Relaxed crystal structures

Sr2BiScO6 (P21/c), relaxed in r2SCANh:
{"group": "P2_1/c", "cell": {"a": 5.768, "b": 5.806, "c": 9.999, "beta": 125.21}, "sites": [["Sr", "4e", 0.257, 0.0321, 0.7501], ["Bi", "2a", 0, 0, 0], ["Sc", "2d", 0.5, 0, 0.5], ["O", "4e", 0.1764, 0.0179, 0.2493], ["O", "4e", 0.2513, 0.7151, 0.0385], ["O", "4e", 0.3232, 0.214, 0.0384]]}

Sr16Bi8Sc7RhO48 (P-1), relaxed in r2SCANh:
{"group": "P-1", "cell": {"a": 11.522, "b": 11.594, "c": 8.157, "alpha": 89.86, "beta": 89.95, "gamma": 90}, "sites": [["Rh", "1b", 0, 0, 0.5], ["Sc", "1f", 0.5, 0, 0.5], ["Sc", "1g", 0, 0.5, 0.5], ["Sc", "1h", 0.5, 0.5, 0.5], ["Sc", "2i", 0.2496, 0.2499, 0.0007], ["Sc", "2i", 0.7501, 0.2501, 0.0008], ["Bi", "1a", 0, 0, 0], ["Bi", "1c", 0, 0.5, 0], ["Bi", "1d", 0.5, 0, 0], ["Bi", "1e", 0.5, 0.5, 0], ["Bi", "2i", 0.2491, 0.2494, 0.5013], ["Bi", "2i", 0.7509, 0.2491, 0.4995], ["Sr", "2i", 0.2527, 0.0154, 0.7483], ["Sr", "2i", 0.7555, 0.017, 0.7494], ["Sr", "2i", 0.2534, 0.5161, 0.7501], ["Sr", "2i", 0.754, 0.5163, 0.7497], ["Sr", "2i", 0.997, 0.2652, 0.7517], ["Sr", "2i", 0.4971, 0.2655, 0.7499], ["Sr", "2i", 0.9956, 0.7709, 0.7438], ["Sr", "2i", 0.4971, 0.7662, 0.7496], ["O", "2i", 0.9596, 0.0103, 0.2529], ["O", "2i", 0.463, 0.0082, 0.2496], ["O", "2i", 0.9632, 0.5102, 0.2494], ["O", "2i", 0.4635, 0.509, 0.2493], ["O", "2i", 0.2853, 0.257, 0.252], ["O", "2i", 0.7874, 0.2584, 0.2508], ["O", "2i", 0.2852, 0.7594, 0.251], ["O", "2i", 0.7871, 0.7594, 0.2498], ["O", "2i", 0.1058, 0.3569, 0.0406], ["O", "2i", 0.6063, 0.3574, 0.0387], ["O", "2i", 0.1065, 0.8582, 0.0371], ["O", "2i", 0.6065, 0.8573, 0.0381], ["O", "2i", 0.1438, 0.1032, 0.4573], ["O", "2i", 0.6435, 0.1076, 0.4615], ["O", "2i", 0.1431, 0.6086, 0.4613], ["O", "2i", 0.6436, 0.6083, 0.4615], ["O", "2i", 0.1423, 0.1063, 0.0375], ["O", "2i", 0.642, 0.1076, 0.0395], ["O", "2i", 0.1432, 0.6064, 0.0382], ["O", "2i", 0.6427, 0.6071, 0.0373], ["O", "2i", 0.1078, 0.3573, 0.4619], ["O", "2i", 0.6083, 0.3569, 0.4616], ["O", "2i", 0.1024, 0.8566, 0.4563], ["O", "2i", 0.6082, 0.8573, 0.4611]]}

Sr16Bi8Sc6InRhO48 (P-1), relaxed in r2SCANh:
{"group": "P-1", "cell": {"a": 11.531, "b": 11.611, "c": 8.166, "alpha": 89.82, "beta": 89.95, "gamma": 90}, "sites": [["Rh", "1b", 0, 0, 0.5], ["Sc", "1f", 0.5, 0, 0.5], ["Sc", "1g", 0, 0.5, 0.5], ["In", "1h", 0.5, 0.5, 0.5], ["Sc", "2i", 0.2496, 0.2498, 0.0002], ["Sc", "2i", 0.7499, 0.2501, 0.001], ["Bi", "1a", 0, 0, 0], ["Bi", "1c", 0, 0.5, 0], ["Bi", "1d", 0.5, 0, 0], ["Bi", "1e", 0.5, 0.5, 0], ["Bi", "2i", 0.2482, 0.2485, 0.5016], ["Bi", "2i", 0.7515, 0.2483, 0.4993], ["Sr", "2i", 0.2524, 0.0148, 0.7487], ["Sr", "2i", 0.7555, 0.0174, 0.7498], ["Sr", "2i", 0.2522, 0.5177, 0.7515], ["Sr", "2i", 0.7566, 0.5172, 0.7496], ["Sr", "2i", 0.9968, 0.2652, 0.752], ["Sr", "2i", 0.497, 0.265, 0.7498], ["Sr", "2i", 0.9952, 0.7717, 0.7444], ["Sr", "2i", 0.4979, 0.768, 0.7508], ["O", "2i", 0.9596, 0.0102, 0.2528], ["O", "2i", 0.4634, 0.0075, 0.2494], ["O", "2i", 0.9645, 0.5104, 0.2494], ["O", "2i", 0.458, 0.5122, 0.2462], ["O", "2i", 0.2846, 0.2577, 0.2521], ["O", "2i", 0.7884, 0.2565, 0.2506], ["O", "2i", 0.2848, 0.7593, 0.2511], ["O", "2i", 0.788, 0.7618, 0.2496], ["O", "2i", 0.1059, 0.3571, 0.0398], ["O", "2i", 0.6066, 0.3577, 0.0425], ["O", "2i", 0.1067, 0.8584, 0.0372], ["O", "2i", 0.6065, 0.8574, 0.0372], ["O", "2i", 0.1439, 0.1025, 0.4563], ["O", "2i", 0.6444, 0.1064, 0.4625], ["O", "2i", 0.1438, 0.6082, 0.4628], ["O", "2i", 0.6478, 0.6082, 0.4565], ["O", "2i", 0.142, 0.1063, 0.0381], ["O", "2i", 0.6417, 0.1077, 0.039], ["O", "2i", 0.1433, 0.6064, 0.0369], ["O", "2i", 0.6423, 0.6077, 0.0392], ["O", "2i", 0.1065, 0.3562, 0.4626], ["O", "2i", 0.6078, 0.3529, 0.4566], ["O", "2i", 0.1018, 0.8565, 0.4558], ["O", "2i", 0.6079, 0.8569, 0.4623]]}

Sr16Bi7PdSc7HfO48 (P-1), relaxed in r2SCANh:
{"group": "P-1", "cell": {"a": 11.52, "b": 11.583, "c": 8.149, "alpha": 89.8, "beta": 89.95, "gamma": 90}, "sites": [["Pd", "1b", 0, 0, 0.5], ["Sc", "1f", 0.5, 0, 0.5], ["Sc", "1g", 0, 0.5, 0.5], ["Sc", "1h", 0.5, 0.5, 0.5], ["Sc", "2i", 0.251, 0.2524, -0.0016], ["Sc", "2i", 0.7478, 0.2515, 0.0012], ["Bi", "1a", 0, 0, 0], ["Bi", "1c", 0, 0.5, 0], ["Bi", "1d", 0.5, 0, 0], ["Hf", "1e", 0.5, 0.5, 0], ["Bi", "2i", 0.2489, 0.2501, 0.5024], ["Bi", "2i", 0.7504, 0.2489, 0.4991], ["Sr", "2i", 0.2547, 0.0155, 0.7504], ["Sr", "2i", 0.7527, 0.0153, 0.7519], ["Sr", "2i", 0.2579, 0.5159, 0.7556], ["Sr", "2i", 0.748, 0.515, 0.7522], ["Sr", "2i", 0.9956, 0.2675, 0.7535], ["Sr", "2i", 0.4976, 0.2697, 0.7523], ["Sr", "2i", 0.9952, 0.7676, 0.7471], ["Sr", "2i", 0.4982, 0.7606, 0.7552], ["O", "2i", 0.9594, 0.0117, 0.2587], ["O", "2i", 0.4643, 0.0113, 0.2498], ["O", "2i", 0.9611, 0.508, 0.2496], ["O", "2i", 0.4681, 0.5067, 0.25], ["O", "2i", 0.2826, 0.2531, 0.2532], ["O", "2i", 0.7884, 0.257, 0.2519], ["O", "2i", 0.2833, 0.7616, 0.2519], ["O", "2i", 0.7894, 0.761, 0.2509], ["O", "2i", 0.1057, 0.3567, 0.0386], ["O", "2i", 0.6096, 0.3585, 0.0336], ["O", "2i", 0.1049, 0.8588, 0.0347], ["O", "2i", 0.6065, 0.8575, 0.0392], ["O", "2i", 0.1404, 0.1011, 0.4567], ["O", "2i", 0.6452, 0.1065, 0.4634], ["O", "2i", 0.1417, 0.6111, 0.4575], ["O", "2i", 0.6446, 0.6085, 0.4612], ["O", "2i", 0.1415, 0.1049, 0.0351], ["O", "2i", 0.6428, 0.1068, 0.0362], ["O", "2i", 0.1422, 0.6072, 0.04], ["O", "2i", 0.6417, 0.6096, 0.0322], ["O", "2i", 0.1075, 0.3567, 0.4616], ["O", "2i", 0.6088, 0.3559, 0.4618], ["O", "2i", 0.0996, 0.8595, 0.4553], ["O", "2i", 0.6102, 0.8581, 0.4584]]}

Sr16Bi8AuSc7O48 (P-1), relaxed in r2SCANh:
{"group": "P-1", "cell": {"a": 11.604, "b": 11.66, "c": 8.137, "alpha": 90.01, "beta": 90.11, "gamma": 89.07}, "sites": [["Au", "1b", 0, 0, 0.5], ["Sc", "1f", 0.5, 0, 0.5], ["Sc", "1g", 0, 0.5, 0.5], ["Sc", "1h", 0.5, 0.5, 0.5], ["Sc", "2i", 0.2539, 0.2546, 0], ["Sc", "2i", 0.7519, 0.2484, 0.0014], ["Bi", "1a", 0, 0, 0], ["Bi", "1c", 0, 0.5, 0], ["Bi", "1d", 0.5, 0, 0], ["Bi", "1e", 0.5, 0.5, 0], ["Bi", "2i", 0.2599, 0.257, 0.4969], ["Bi", "2i", 0.7519, 0.2465, 0.4993], ["Sr", "2i", 0.2551, 0.0244, 0.7468], ["Sr", "2i", 0.7522, 0.0151, 0.752], ["Sr", "2i", 0.2516, 0.5178, 0.7498], ["Sr", "2i", 0.7542, 0.5106, 0.75], ["Sr", "2i", 1.0036, 0.2667, 0.7528], ["Sr", "2i", 0.4996, 0.2679, 0.753], ["Sr", "2i", 0.99, 0.7649, 0.7404], ["Sr", "2i", 0.4928, 0.7663, 0.7504], ["O", "2i", 0.9567, 0.0161, 0.2568], ["O", "2i", 0.4641, 0.0122, 0.2492], ["O", "2i", 0.9633, 0.5106, 0.249], ["O", "2i", 0.4613, 0.5079, 0.2488], ["O", "2i", 0.2967, 0.2715, 0.2448], ["O", "2i", 0.7902, 0.2555, 0.2516], ["O", "2i", 0.2834, 0.7599, 0.2513], ["O", "2i", 0.7813, 0.7539, 0.2509], ["O", "2i", 0.1083, 0.3592, 0.0411], ["O", "2i", 0.609, 0.3571, 0.0378], ["O", "2i", 0.1052, 0.8602, 0.0437], ["O", "2i", 0.6059, 0.8573, 0.0404], ["O", "2i", 0.1639, 0.1201, 0.4497], ["O", "2i", 0.6511, 0.1019, 0.4653], ["O", "2i", 0.138, 0.6162, 0.4625], ["O", "2i", 0.64, 0.6028, 0.4566], ["O", "2i", 0.1403, 0.1083, 0.0341], ["O", "2i", 0.6432, 0.1059, 0.0366], ["O", "2i", 0.14, 0.6096, 0.0356], ["O", "2i", 0.6398, 0.6053, 0.0454], ["O", "2i", 0.1153, 0.366, 0.4593], ["O", "2i", 0.6106, 0.3557, 0.4617], ["O", "2i", 0.0973, 0.8588, 0.4503], ["O", "2i", 0.5947, 0.85, 0.4619]]}

TlSr16Bi8Sc6RhO48 (P-1), relaxed in r2SCANh:
{"group": "P-1", "cell": {"a": 11.546, "b": 11.638, "c": 8.179, "alpha": 89.8, "beta": 89.95, "gamma": 90}, "sites": [["Rh", "1b", 0, 0, 0.5], ["Sc", "1f", 0.5, 0, 0.5], ["Sc", "1g", 0, 0.5, 0.5], ["Tl", "1h", 0.5, 0.5, 0.5], ["Sc", "2i", 0.2496, 0.2498, -0.0005], ["Sc", "2i", 0.7496, 0.2502, 0.0014], ["Bi", "1a", 0, 0, 0], ["Bi", "1c", 0, 0.5, 0], ["Bi", "1d", 0.5, 0, 0], ["Bi", "1e", 0.5, 0.5, 0], ["Bi", "2i", 0.2466, 0.247, 0.502], ["Bi", "2i", 0.7528, 0.2468, 0.4991], ["Sr", "2i", 0.2522, 0.0139, 0.7495], ["Sr", "2i", 0.7551, 0.0179, 0.7508], ["Sr", "2i", 0.2508, 0.5196, 0.7527], ["Sr", "2i", 0.7597, 0.5184, 0.7491], ["Sr", "2i", 0.9965, 0.2653, 0.7529], ["Sr", "2i", 0.4971, 0.2637, 0.7499], ["Sr", "2i", 0.9945, 0.7725, 0.7453], ["Sr", "2i", 0.4989, 0.77, 0.7515], ["O", "2i", 0.9594, 0.0103, 0.2529], ["O", "2i", 0.4642, 0.0068, 0.2493], ["O", "2i", 0.966, 0.5105, 0.2493], ["O", "2i", 0.4521, 0.516, 0.2415], ["O", "2i", 0.2836, 0.2584, 0.2523], ["O", "2i", 0.7901, 0.254, 0.2503], ["O", "2i", 0.2841, 0.7594, 0.2509], ["O", "2i", 0.7895, 0.7654, 0.2492], ["O", "2i", 0.106, 0.3573, 0.0387], ["O", "2i", 0.6069, 0.358, 0.0478], ["O", "2i", 0.1071, 0.8589, 0.0374], ["O", "2i", 0.6068, 0.8579, 0.0362], ["O", "2i", 0.1439, 0.1011, 0.4546], ["O", "2i", 0.6457, 0.1046, 0.464], ["O", "2i", 0.1445, 0.6078, 0.4643], ["O", "2i", 0.653, 0.6094, 0.4518], ["O", "2i", 0.1416, 0.1065, 0.0391], ["O", "2i", 0.6412, 0.1081, 0.0383], ["O", "2i", 0.1434, 0.6062, 0.0355], ["O", "2i", 0.6418, 0.6088, 0.042], ["O", "2i", 0.1046, 0.3548, 0.4635], ["O", "2i", 0.6089, 0.3481, 0.4525], ["O", "2i", 0.1004, 0.8565, 0.4546], ["O", "2i", 0.6075, 0.8564, 0.4639]]}

Sr16Bi8Sc6InIrO48 (P-1), relaxed in r2SCANh:
{"group": "P-1", "cell": {"a": 11.535, "b": 11.619, "c": 8.168, "alpha": 89.79, "beta": 89.95, "gamma": 90}, "sites": [["Ir", "1b", 0, 0, 0.5], ["Sc", "1f", 0.5, 0, 0.5], ["Sc", "1g", 0, 0.5, 0.5], ["In", "1h", 0.5, 0.5, 0.5], ["Sc", "2i", 0.2497, 0.2498, 0.0004], ["Sc", "2i", 0.75, 0.2502, 0.0008], ["Bi", "1a", 0, 0, 0], ["Bi", "1c", 0, 0.5, 0], ["Bi", "1d", 0.5, 0, 0], ["Bi", "1e", 0.5, 0.5, 0], ["Bi", "2i", 0.2482, 0.2485, 0.5016], ["Bi", "2i", 0.7516, 0.2483, 0.4994], ["Sr", "2i", 0.2541, 0.0152, 0.7493], ["Sr", "2i", 0.7544, 0.0183, 0.7514], ["Sr", "2i", 0.2524, 0.518, 0.7514], ["Sr", "2i", 0.7564, 0.5171, 0.7494], ["Sr", "2i", 0.9971, 0.2667, 0.7532], ["Sr", "2i", 0.4969, 0.2654, 0.7497], ["Sr", "2i", 0.9949, 0.7711, 0.7449], ["Sr", "2i", 0.4979, 0.7677, 0.7507], ["O", "2i", 0.9568, 0.0118, 0.2534], ["O", "2i", 0.4641, 0.0079, 0.2494], ["O", "2i", 0.9644, 0.5097, 0.2493], ["O", "2i", 0.4579, 0.512, 0.2463], ["O", "2i", 0.2848, 0.2585, 0.252], ["O", "2i", 0.7886, 0.2562, 0.2504], ["O", "2i", 0.2852, 0.7586, 0.2509], ["O", "2i", 0.7882, 0.7626, 0.2494], ["O", "2i", 0.1059, 0.3571, 0.0392], ["O", "2i", 0.6068, 0.3579, 0.0426], ["O", "2i", 0.1071, 0.8583, 0.0388], ["O", "2i", 0.6066, 0.8576, 0.0372], ["O", "2i", 0.1448, 0.1012, 0.4532], ["O", "2i", 0.6448, 0.106, 0.4632], ["O", "2i", 0.1438, 0.608, 0.4626], ["O", "2i", 0.6478, 0.6082, 0.456], ["O", "2i", 0.1421, 0.1067, 0.0393], ["O", "2i", 0.6417, 0.1077, 0.0381], ["O", "2i", 0.1431, 0.6063, 0.0371], ["O", "2i", 0.6421, 0.6079, 0.0396], ["O", "2i", 0.1062, 0.356, 0.4632], ["O", "2i", 0.608, 0.3529, 0.4563], ["O", "2i", 0.1001, 0.8557, 0.4524], ["O", "2i", 0.6075, 0.8567, 0.4625]]}

Sr16Bi7PdPtSc7O48 (P-1), relaxed in r2SCANh:
{"group": "P-1", "cell": {"a": 11.497, "b": 11.542, "c": 8.134, "alpha": 89.85, "beta": 89.96, "gamma": 90.02}, "sites": [["Pd", "1b", 0, 0, 0.5], ["Sc", "1f", 0.5, 0, 0.5], ["Sc", "1g", 0, 0.5, 0.5], ["Sc", "1h", 0.5, 0.5, 0.5], ["Sc", "2i", 0.2518, 0.2526, 1.0002], ["Sc", "2i", 0.7479, 0.2522, -0.0005], ["Bi", "1a", 0, 0, 0], ["Bi", "1c", 0, 0.5, 0], ["Bi", "1d", 0.5, 0, 0], ["Pt", "1e", 0.5, 0.5, 0], ["Bi", "2i", 0.2493, 0.2506, 0.5022], ["Bi", "2i", 0.7504, 0.2489, 0.5001], ["Sr", "2i", 0.2559, 0.0163, 0.751], ["Sr", "2i", 0.7519, 0.0143, 0.7513], ["Sr", "2i", 0.2631, 0.5142, 0.7592], ["Sr", "2i", 0.7428, 0.5127, 0.7566], ["Sr", "2i", 0.9969, 0.268, 0.753], ["Sr", "2i", 0.4975, 0.2742, 0.7582], ["Sr", "2i", 0.9968, 0.7656, 0.7474], ["Sr", "2i", 0.4984, 0.7544, 0.7582], ["O", "2i", 0.9594, 0.012, 0.2583], ["O", "2i", 0.4642, 0.0134, 0.2496], ["O", "2i", 0.9583, 0.5067, 0.2491], ["O", "2i", 0.4757, 0.5014, 0.2465], ["O", "2i", 0.283, 0.2515, 0.2531], ["O", "2i", 0.785, 0.2604, 0.2513], ["O", "2i", 0.2836, 0.7629, 0.2512], ["O", "2i", 0.7869, 0.7562, 0.2496], ["O", "2i", 0.1082, 0.3583, 0.0399], ["O", "2i", 0.6097, 0.3637, 0.0244], ["O", "2i", 0.1055, 0.8586, 0.0343], ["O", "2i", 0.6078, 0.8586, 0.0407], ["O", "2i", 0.1413, 0.1005, 0.4593], ["O", "2i", 0.6469, 0.1051, 0.464], ["O", "2i", 0.1417, 0.6112, 0.454], ["O", "2i", 0.6452, 0.6064, 0.4667], ["O", "2i", 0.1416, 0.1059, 0.0341], ["O", "2i", 0.6413, 0.1093, 0.0369], ["O", "2i", 0.1403, 0.609, 0.0425], ["O", "2i", 0.6367, 0.6094, 0.0255], ["O", "2i", 0.1067, 0.3557, 0.4616], ["O", "2i", 0.6076, 0.3556, 0.4698], ["O", "2i", 0.0982, 0.8583, 0.4571], ["O", "2i", 0.6096, 0.8569, 0.4557]]}

Sr16Bi7PtSc7SnO48 (P-1), relaxed in r2SCANh:
{"group": "P-1", "cell": {"a": 11.51, "b": 11.56, "c": 8.151, "alpha": 89.96, "beta": 89.99, "gamma": 90.01}, "sites": [["Sn", "1b", 0, 0, 0.5], ["Sc", "1f", 0.5, 0, 0.5], ["Sc", "1g", 0, 0.5, 0.5], ["Sc", "1h", 0.5, 0.5, 0.5], ["Sc", "2i", 0.2521, 0.2527, 0.9998], ["Sc", "2i", 0.7479, 0.252, -0.0013], ["Bi", "1a", 0, 0, 0], ["Bi", "1c", 0, 0.5, 0], ["Bi", "1d", 0.5, 0, 0], ["Pt", "1e", 0.5, 0.5, 0], ["Bi", "2i", 0.2499, 0.2509, 0.5009], ["Bi", "2i", 0.7499, 0.2497, 0.5008], ["Sr", "2i", 0.2582, 0.0171, 0.7526], ["Sr", "2i", 0.749, 0.0144, 0.7533], ["Sr", "2i", 0.2632, 0.5145, 0.7588], ["Sr", "2i", 0.7418, 0.5121, 0.7576], ["Sr", "2i", 0.9968, 0.2701, 0.7522], ["Sr", "2i", 0.4968, 0.275, 0.7578], ["Sr", "2i", 0.9978, 0.7607, 0.7535], ["Sr", "2i", 0.4982, 0.7537, 0.7583], ["O", "2i", 0.9599, 0.0119, 0.2544], ["O", "2i", 0.466, 0.0144, 0.2493], ["O", "2i", 0.9592, 0.5044, 0.2489], ["O", "2i", 0.476, 0.501, 0.2465], ["O", "2i", 0.2839, 0.2548, 0.252], ["O", "2i", 0.7839, 0.2601, 0.2515], ["O", "2i", 0.285, 0.7614, 0.2509], ["O", "2i", 0.7862, 0.757, 0.2504], ["O", "2i", 0.1088, 0.359, 0.037], ["O", "2i", 0.6099, 0.364, 0.0245], ["O", "2i", 0.1056, 0.8583, 0.0378], ["O", "2i", 0.6076, 0.8587, 0.0404], ["O", "2i", 0.1432, 0.1028, 0.4607], ["O", "2i", 0.6481, 0.1042, 0.4662], ["O", "2i", 0.143, 0.6093, 0.4546], ["O", "2i", 0.6456, 0.6054, 0.4665], ["O", "2i", 0.1414, 0.1069, 0.0366], ["O", "2i", 0.642, 0.1085, 0.0346], ["O", "2i", 0.1395, 0.6096, 0.0421], ["O", "2i", 0.6366, 0.6092, 0.0272], ["O", "2i", 0.1052, 0.3542, 0.4634], ["O", "2i", 0.6066, 0.3553, 0.4698], ["O", "2i", 0.1013, 0.8569, 0.4584], ["O", "2i", 0.6082, 0.856, 0.457]]}

Sr16PbBi7PtSc7O48 (P-1), relaxed in r2SCANh:
{"group": "P-1", "cell": {"a": 11.529, "b": 11.589, "c": 8.171, "alpha": 89.94, "beta": 89.99, "gamma": 90.02}, "sites": [["Pb", "1b", 0, 0, 0.5], ["Sc", "1f", 0.5, 0, 0.5], ["Sc", "1g", 0, 0.5, 0.5], ["Sc", "1h", 0.5, 0.5, 0.5], ["Sc", "2i", 0.252, 0.2526, 1.0003], ["Sc", "2i", 0.7481, 0.252, 0.9983], ["Bi", "1a", 0, 0, 0], ["Bi", "1c", 0, 0.5, 0], ["Bi", "1d", 0.5, 0, 0], ["Pt", "1e", 0.5, 0.5, 0], ["Bi", "2i", 0.2514, 0.2525, 0.5004], ["Bi", "2i", 0.7484, 0.2514, 0.5012], ["Sr", "2i", 0.262, 0.0183, 0.752], ["Sr", "2i", 0.7472, 0.0169, 0.7553], ["Sr", "2i", 0.263, 0.5151, 0.7593], ["Sr", "2i", 0.7409, 0.511, 0.7594], ["Sr", "2i", 0.9979, 0.2728, 0.7531], ["Sr", "2i", 0.4958, 0.276, 0.7586], ["Sr", "2i", 0.998, 0.7585, 0.7547], ["Sr", "2i", 0.4982, 0.7533, 0.7594], ["O", "2i", 0.953, 0.0164, 0.2478], ["O", "2i", 0.468, 0.0145, 0.2492], ["O", "2i", 0.9602, 0.5029, 0.2487], ["O", "2i", 0.4757, 0.5011, 0.2463], ["O", "2i", 0.2852, 0.2599, 0.2516], ["O", "2i", 0.783, 0.2602, 0.2515], ["O", "2i", 0.2873, 0.7582, 0.2506], ["O", "2i", 0.7851, 0.758, 0.2506], ["O", "2i", 0.109, 0.3595, 0.0348], ["O", "2i", 0.6102, 0.3645, 0.0251], ["O", "2i", 0.1061, 0.8587, 0.0442], ["O", "2i", 0.6075, 0.8588, 0.0387], ["O", "2i", 0.1497, 0.1043, 0.4552], ["O", "2i", 0.6489, 0.1038, 0.4685], ["O", "2i", 0.1448, 0.6069, 0.4558], ["O", "2i", 0.6459, 0.6038, 0.4648], ["O", "2i", 0.1408, 0.1081, 0.0402], ["O", "2i", 0.6422, 0.1082, 0.0328], ["O", "2i", 0.139, 0.6099, 0.041], ["O", "2i", 0.6364, 0.6092, 0.0286], ["O", "2i", 0.1041, 0.353, 0.4662], ["O", "2i", 0.6049, 0.3551, 0.4685], ["O", "2i", 0.103, 0.851, 0.4531], ["O", "2i", 0.6062, 0.8543, 0.4583]]}

Sr16Bi7PdPtSc7O48 (P1), relaxed in r2SCAN:
{"group": "P1", "cell": {"a": 11.525, "b": 11.586, "c": 8.166, "alpha": 89.81, "beta": 89.96, "gamma": 90.05}, "sites": [["Pd", "1a", 0.002, 0.0026, 0.5024], ["Pt", "1a", 0.2476, 0.2487, 0.5023], ["Sc", "1a", 0.4979, 0.0033, 0.5], ["Sc", "1a", 0.0019, 0.4975, 0.5007], ["Sc", "1a", 0.4986, 0.4977, 0.4983], ["Sc", "1a", 0.25, 0.2505, 0.0009], ["Sc", "1a", 0.7502, 0.75, 0.0002], ["Sc", "1a", 0.7496, 0.2504, 0.0019], ["Sc", "1a", 0.2504, 0.7489, -0.0017], ["Bi", "1a", -0.0003, 0.0006, -0.0002], ["Bi", "1a", 0, 0.5003, 0.0009], ["Bi", "1a", 0.5003, 0.0004, 0.0004], ["Bi", "1a", 0.5002, 0.4998, 0.0007], ["Bi", "1a", 0.7506, 0.7499, 0.4981], ["Bi", "1a", 0.7509, 0.2493, 0.4992], ["Bi", "1a", 0.2498, 0.7505, 0.5013], ["Sr", "1a", 0.2565, 0.0249, 0.7416], ["Sr", "1a", 0.7527, 0.0182, 0.7512], ["Sr", "1a", 0.2531, 0.5055, 0.7435], ["Sr", "1a", 0.7526, 0.5149, 0.7493], ["Sr", "1a", 0.0067, 0.2671, 0.7503], ["Sr", "1a", 0.4887, 0.2636, 0.743], ["Sr", "1a", 0.9962, 0.7676, 0.7459], ["Sr", "1a", 0.4963, 0.7674, 0.7488], ["Sr", "1a", 0.7465, 0.9856, 0.2519], ["Sr", "1a", 0.2477, 0.9894, 0.2503], ["Sr", "1a", 0.7464, 0.4822, 0.2495], ["Sr", "1a", 0.2457, 0.475, 0.2578], ["Sr", "1a", 0.0048, 0.7317, 0.2487], ["Sr", "1a", 0.5017, 0.7349, 0.2503], ["Sr", "1a", 0.0146, 0.2335, 0.2622], ["Sr", "1a", 0.4901, 0.2374, 0.2576], ["O", "1a", 0.961, 0.0156, 0.2582], ["O", "1a", 0.0437, 0.9883, 0.7421], ["O", "1a", 0.4647, 0.0072, 0.2503], ["O", "1a", 0.535, 0.9952, 0.7493], ["O", "1a", 0.9636, 0.5054, 0.2516], ["O", "1a", 0.0365, 0.4942, 0.751], ["O", "1a", 0.4627, 0.5105, 0.25], ["O", "1a", 0.5339, 0.4873, 0.7496], ["O", "1a", 0.2723, 0.2519, 0.2546], ["O", "1a", 0.7156, 0.7445, 0.7485], ["O", "1a", 0.7939, 0.2566, 0.2519], ["O", "1a", 0.2111, 0.7365, 0.7492], ["O", "1a", 0.2848, 0.7652, 0.2514], ["O", "1a", 0.7117, 0.2406, 0.7485], ["O", "1a", 0.7886, 0.7611, 0.2499], ["O", "1a", 0.2238, 0.2476, 0.7479], ["O", "1a", 0.1043, 0.3552, 0.0346], ["O", "1a", 0.8949, 0.6453, 0.9632], ["O", "1a", 0.6065, 0.3565, 0.0451], ["O", "1a", 0.3961, 0.6453, 0.9624], ["O", "1a", 0.1032, 0.8565, 0.0346], ["O", "1a", 0.895, 0.1425, 0.9583], ["O", "1a", 0.6058, 0.8556, 0.0364], ["O", "1a", 0.3948, 0.1448, 0.9677], ["O", "1a", 0.1476, 0.1028, 0.4598], ["O", "1a", 0.8591, 0.8993, 0.5438], ["O", "1a", 0.6447, 0.1069, 0.4624], ["O", "1a", 0.3579, 0.8911, 0.5421], ["O", "1a", 0.1412, 0.6106, 0.4568], ["O", "1a", 0.8589, 0.39, 0.5424], ["O", "1a", 0.6427, 0.6073, 0.4615], ["O", "1a", 0.3572, 0.3835, 0.5254], ["O", "1a", 0.1433, 0.1047, 0.0295], ["O", "1a", 0.8564, 0.8959, 0.9633], ["O", "1a", 0.6455, 0.1053, 0.0379], ["O", "1a", 0.3564, 0.8939, 0.9577], ["O", "1a", 0.144, 0.6062, 0.045], ["O", "1a", 0.8549, 0.3949, 0.9611], ["O", "1a", 0.6451, 0.6062, 0.036], ["O", "1a", 0.356, 0.3938, 0.9694], ["O", "1a", 0.1123, 0.3585, 0.4743], ["O", "1a", 0.8922, 0.6421, 0.538], ["O", "1a", 0.6096, 0.3578, 0.4574], ["O", "1a", 0.3907, 0.64, 0.5389], ["O", "1a", 0.1007, 0.8603, 0.4556], ["O", "1a", 0.9019, 0.1423, 0.55], ["O", "1a", 0.6089, 0.8585, 0.4614], ["O", "1a", 0.3873, 0.1421, 0.5301]]}

Sr16Bi7PdPtSc7O48 (P-1), relaxed in r2SCAN:
{"group": "P-1", "cell": {"a": 11.548, "b": 11.592, "c": 8.149, "alpha": 89.87, "beta": 89.93, "gamma": 90}, "sites": [["Pd", "1b", 0, 0, 0.5], ["Sc", "1f", 0.5, 0, 0.5], ["Sc", "1g", 0, 0.5, 0.5], ["Sc", "1h", 0.5, 0.5, 0.5], ["Sc", "2i", 0.247, 0.247, 0.0004], ["Sc", "2i", 0.7528, 0.2476, 0.0017], ["Pt", "1a", 0, 0, 0], ["Bi", "1c", 0, 0.5, 0], ["Bi", "1d", 0.5, 0, 0], ["Bi", "1e", 0.5, 0.5, 0], ["Bi", "2i", 0.2486, 0.2501, 0.5017], ["Bi", "2i", 0.7499, 0.249, 0.4989], ["Sr", "2i", 0.2491, 0.0144, 0.7552], ["Sr", "2i", 0.7598, 0.0146, 0.7598], ["Sr", "2i", 0.2535, 0.5161, 0.7521], ["Sr", "2i", 0.7547, 0.5171, 0.7518], ["Sr", "2i", 0.9964, 0.2586, 0.7596], ["Sr", "2i", 0.4979, 0.2644, 0.7518], ["Sr", "2i", 0.9954, 0.7761, 0.7544], ["Sr", "2i", 0.4977, 0.7664, 0.751], ["O", "2i", 0.9609, 0.0054, 0.2476], ["O", "2i", 0.4597, 0.0073, 0.2501], ["O", "2i", 0.9614, 0.5134, 0.2501], ["O", "2i", 0.4626, 0.5096, 0.2501], ["O", "2i", 0.2843, 0.2513, 0.2515], ["O", "2i", 0.7894, 0.2588, 0.2511], ["O", "2i", 0.2835, 0.7633, 0.2508], ["O", "2i", 0.7892, 0.7595, 0.2505], ["O", "2i", 0.1074, 0.358, 0.043], ["O", "2i", 0.608, 0.3573, 0.0388], ["O", "2i", 0.1086, 0.864, 0.0292], ["O", "2i", 0.609, 0.8587, 0.0397], ["O", "2i", 0.1419, 0.0996, 0.4577], ["O", "2i", 0.6432, 0.1076, 0.4561], ["O", "2i", 0.1437, 0.6089, 0.459], ["O", "2i", 0.6443, 0.6071, 0.4621], ["O", "2i", 0.1364, 0.1079, 0.031], ["O", "2i", 0.64, 0.1097, 0.0419], ["O", "2i", 0.1421, 0.6089, 0.0388], ["O", "2i", 0.6427, 0.6092, 0.0364], ["O", "2i", 0.1073, 0.3567, 0.455], ["O", "2i", 0.6069, 0.3563, 0.461], ["O", "2i", 0.0992, 0.8581, 0.4601], ["O", "2i", 0.6089, 0.8573, 0.4585]]}
